Relaxed structures: La0.5Bi0.5Ga0.5Y0.5O3/LaGa0.5Y0.5O3 on KTaO3(001)

Each layer is strained to the substrate's lattice, and an alloy is one ordered cell. In a superlattice, the layers' middles were held while the interfaces relaxed.

Bulk LaGa0.5Y0.5O3, strained in its (001) plane, started from a⁻a⁻c⁺ tilts (LaGa0.5Y0.5O3), relaxed in r2SCAN:
{"group": "P2_1/c", "cell": {"a": 5.643, "b": 5.643, "c": 9.972, "beta": 123.14}, "sites": [["Ga", "2a", 0, 0, 0], ["La", "4e", 0.2325, 0.5397, 0.2463], ["O", "4e", 0.1341, 0.7172, 0.9457], ["O", "4e", 0.2201, 0.1937, 0.9437], ["O", "4e", 0.3385, 0.5277, 0.7385], ["Y", "2d", 0.5, 0, 0.5]]}

Bulk LaGa0.5Y0.5O3, strained in its (001) plane, started from a⁻a⁻c⁻ tilts (LaGa0.5Y0.5O3), relaxed in r2SCAN:
{"group": "C2/m", "cell": {"a": 9.935, "b": 5.643, "c": 5.643, "beta": 122.44}, "sites": [["Ga", "2a", 0, 0, 0], ["La", "4i", 0.2454, 0.5, 0.2266], ["O", "4i", 0.2384, 0, 0.3454], ["O", "8j", 0.0625, 0.2395, 0.8303], ["Y", "2d", 0, 0.5, 0.5]]}

A superlattice of the two layers (6 Bi, 12 Ga, 18 La, 72 O and 12 Y atoms), relaxed in r2SCAN:
120
Lattice="5.643 0 0 0 5.643 0 0.9005 0.2113 49.9829" pbc="T T T"
Ga 0.005 0.011 0.01
Y 2.797 2.81 0
O 4.019 1.023 0.381
O 4.637 3.99 0.475
O 0.57 0.153 1.969
Bi 5.579 2.666 2.029
La 2.903 5.44 2.096
O 2.183 2.995 2.18
O 4.453 3.916 3.576
O 3.832 1.208 3.775
Y 5.694 0.044 4.149
Ga 2.864 2.863 4.15
O 1.908 4.521 4.526
O 1.288 1.809 4.726
O 3.549 2.739 6.132
La 2.84 0.286 6.207
Bi 0.148 3.073 6.271
O 5.176 5.529 6.337
O 1.094 1.726 7.817
O 1.738 4.703 7.923
Ga 5.743 0.077 8.307
Y 2.922 2.898 8.307
O 4.106 1.094 8.69
O 4.75 4.071 8.797
O 0.667 0.266 10.275
Bi 5.694 2.727 10.344
La 3.002 5.513 10.407
O 2.295 3.058 10.48
O 4.557 3.989 11.892
O 3.935 1.281 12.093
Y 5.794 0.115 12.46
Ga 2.972 2.937 12.46
O 2.009 4.593 12.827
O 1.387 1.884 13.029
O 3.649 2.815 14.441
La 2.942 0.361 14.514
Bi 5.893 3.146 14.577
O 5.277 5.607 14.646
O 1.197 1.8 16.124
O 1.84 4.776 16.23
Ga 5.847 0.15 16.614
Y 3.024 2.972 16.616
O 4.212 1.169 17.001
O 4.853 4.145 17.104
O 0.775 0.34 18.587
Bi 5.8 2.793 18.648
La 3.11 5.582 18.717
O 2.4 3.128 18.791
O 4.664 4.058 20.197
O 4.046 1.346 20.397
Y 5.902 0.179 20.775
Ga 3.09 3.003 20.775
O 2.121 4.657 21.15
O 1.503 1.948 21.349
O 3.773 2.869 22.746
La 3.052 0.423 22.829
Bi 6.022 3.197 22.898
O 5.386 5.709 22.957
O 1.32 1.871 24.452
O 1.939 4.838 24.545
Ga 5.953 0.206 24.918
Y 3.161 3.05 24.928
O 4.394 1.3 25.397
O 4.918 4.266 25.405
O 0.924 0.4 26.919
La 5.935 2.811 26.995
La 3.26 5.633 27.049
O 2.636 3.182 27.105
O 4.788 4.128 28.64
O 4.29 1.439 28.661
Y 6.057 0.216 29.106
Ga 3.241 3.034 29.107
O 2.185 4.63 29.55
O 1.69 1.943 29.576
O 3.849 2.879 31.099
La 3.209 0.436 31.161
La 6.188 3.258 31.226
O 5.548 5.699 31.29
O 1.569 1.807 32.829
O 2.065 4.761 32.812
Ga 6.159 0.211 33.282
Y 3.338 3.033 33.282
O 5.107 4.258 33.735
O 4.611 1.304 33.752
O 1.126 0.368 35.274
La 6.129 2.809 35.339
La 3.465 5.63 35.4
O 2.824 3.189 35.465
O 4.486 1.437 37.004
O 4.983 4.126 36.987
Y 6.255 0.211 37.457
Ga 3.434 3.033 37.457
O 1.885 1.94 37.927
O 2.382 4.629 37.91
O 4.044 2.876 39.449
La 3.403 0.435 39.514
La 0.739 3.257 39.576
O 5.742 5.698 39.641
O 1.76 1.808 41.179
O 2.258 4.762 41.164
Ga 6.351 0.212 41.632
Y 3.531 3.033 41.632
O 4.803 1.304 42.104
O 5.3 4.258 42.085
O 1.318 0.367 43.624
La 6.322 2.809 43.689
O 3.018 3.187 43.813
La 3.656 5.631 43.752
O 5.175 4.123 45.337
O 4.677 1.436 45.364
Y 6.449 0.209 45.806
Ga 3.622 3.034 45.805
O 2.574 4.63 46.249
O 2.073 1.941 46.27
O 4.225 2.888 47.807
La 3.601 0.438 47.862
La 0.924 3.259 47.915
O 5.936 5.67 47.993
O 1.941 1.805 49.506
O 2.464 4.772 49.514
